Relaxed structures: Pd2Ga with Ni on 8 of 16 Pd sites and Pb on 2 of 8 Ga sites

The cell and atoms relaxed within their starting symmetry. The learned potential PET-MAD chose the sites of any additives.

The crystal (Ga6Ni8Pb2Pd8), relaxed in r2SCAN:
{"group": "P-1", "cell": {"a": 6.597, "b": 6.728, "c": 8.831, "alpha": 104.62, "beta": 105.01, "gamma": 107.93}, "sites": [["Ga", "2i", 0.1953, 0.392, 0.8512], ["Ga", "2i", 0.1994, 0.4571, 0.4045], ["Ga", "2i", 0.3222, 0.0293, 0.6092], ["Ni", "2i", 0.0355, 0.9834, 0.756], ["Ni", "2i", 0.0776, 0.2175, 0.552], ["Ni", "2i", 0.4248, 0.2452, 0.4359], ["Ni", "2i", 0.494, 0.5291, 0.2721], ["Pb", "2i", 0.2857, 0.0778, 0.1045], ["Pd", "2i", 0.0265, 0.3489, 0.0801], ["Pd", "2i", 0.231, 0.687, 0.6962], ["Pd", "2i", 0.2447, 0.7937, 0.3087], ["Pd", "2i", 0.4774, 0.7538, 0.0714]]}
